Relaxed structures from a DFT study of a free-standing (011) film of 8 cation layers cut from polar orthorhombic (Pca21) HfO2; polar axis c, at +1.5% biaxial strain, bare

They can include metastable forms, forms that only their symmetry keeps from distorting, and reference structures, such as a clean host or a free molecule. Many lattices were held, and may come from another functional. Learned potentials proposed many of the starting structures, and made any amorphous part.

A bulk crystal (HfO2), relaxed in r2SCAN+rVV10 with the lattice of the film's plane held:
{"group": "Pc", "cell": {"a": 5.017, "b": 5.303, "c": 5.052, "beta": 91.54}, "sites": [["Hf", "2a", 0.2684, 0.2845, 0.7456], ["Hf", "2a", 0.7338, 0.2175, 0.2477], ["O", "2a", 0.069, 0.3823, 0.1053], ["O", "2a", 0.4609, 0.0187, 0.9945], ["O", "2a", 0.5381, 0.4799, 0.4964], ["O", "2a", 0.9299, 0.1153, 0.6086]]}

A film (16 Hf and 32 O atoms), relaxed in r2SCAN+rVV10:
48
Lattice="5.3031 0 0 0 7.2151 0 0 0 27.1" pbc="T T F"
O 4.46 1.63 6.992
O 1.676 1.687 7.047
O 1.234 5.309 7.23
Hf 0.522 0.035 7.338
O 3.98 4.499 7.449
Hf 0.332 3.347 7.545
Hf 3.134 1.633 8.628
O 4.35 6.943 8.68
Hf 2.797 5.287 8.836
O 1.702 0.008 8.939
O 1.943 3.364 9.036
O 4.781 2.77 9.25
O 4.041 5.102 10.491
O 3.489 1.019 10.631
Hf 5.254 6.941 10.644
O 1.39 5.372 10.698
Hf 0.494 3.477 10.918
O 0.83 1.411 11.257
O 2.223 3.297 12.039
Hf 2.621 1.303 12.428
Hf 3.047 5.083 12.426
O 4.419 6.73 12.525
O 4.822 3.786 12.581
O 1.842 6.728 13.025
O 3.849 1.664 14.075
O 1.19 1.792 14.136
Hf 0.077 0.009 14.305
O 3.282 4.581 14.393
Hf 5.182 3.397 14.62
O 0.565 5.262 14.75
O 3.906 6.97 15.781
Hf 2.646 1.669 15.855
Hf 2.272 5.4 15.97
O 1.271 0.081 16.059
O 1.53 3.359 16.228
O 4.297 2.823 16.34
O 3.585 5.083 17.508
O 3.106 1.028 17.82
O 1.017 5.412 17.802
Hf 4.865 6.984 17.783
Hf 5.109 3.59 18.167
O 0.453 1.566 18.323
Hf 2.519 5.281 19.338
Hf 2.154 1.696 19.412
O 3.644 3.281 19.473
O 4.345 6.207 19.497
O 1.221 3.613 19.671
O 1.915 7.073 20.108

A film (16 Hf and 32 O atoms), relaxed in r2SCAN+rVV10:
48
Lattice="5.3031 0 0 0 7.2151 0 0 0 26.8" pbc="T T F"
O 0.125 1.516 7.043
O 2.555 1.516 6.986
O 0.125 5.124 7.043
O 2.555 5.124 6.986
Hf 1.426 3.32 7.387
Hf 1.426 6.927 7.387
Hf 4.01 1.516 8.467
Hf 4.01 5.124 8.467
O 2.901 3.32 8.746
O 2.901 6.928 8.746
O 0.115 3.32 8.906
O 0.115 6.927 8.906
O 4.31 1.516 10.595
O 4.31 5.124 10.595
O 1.524 1.516 10.751
O 1.524 5.124 10.751
Hf 0.509 3.32 10.975
Hf 0.51 6.928 10.975
Hf 3.043 1.517 12.187
Hf 3.043 5.124 12.187
O 2.021 3.32 12.416
O 2.021 6.928 12.416
O 4.536 3.32 12.543
O 4.536 6.928 12.543
O 3.472 1.517 14.257
O 3.472 5.124 14.257
O 0.683 1.517 14.383
O 0.683 5.124 14.383
Hf 4.964 3.321 14.612
Hf 4.964 6.928 14.612
Hf 2.194 1.517 15.824
Hf 2.194 5.125 15.824
O 1.178 3.321 16.048
O 1.178 6.928 16.048
O 3.695 3.32 16.205
O 3.695 6.928 16.205
O 2.583 1.517 17.893
O 2.583 5.125 17.893
O 5.1 1.517 18.055
O 5.101 5.124 18.055
Hf 3.993 3.321 18.333
Hf 3.993 6.929 18.333
Hf 1.273 1.517 19.413
Hf 1.273 5.125 19.413
O 0.144 3.321 19.814
O 2.574 3.321 19.758
O 0.144 6.928 19.814
O 2.574 6.928 19.758
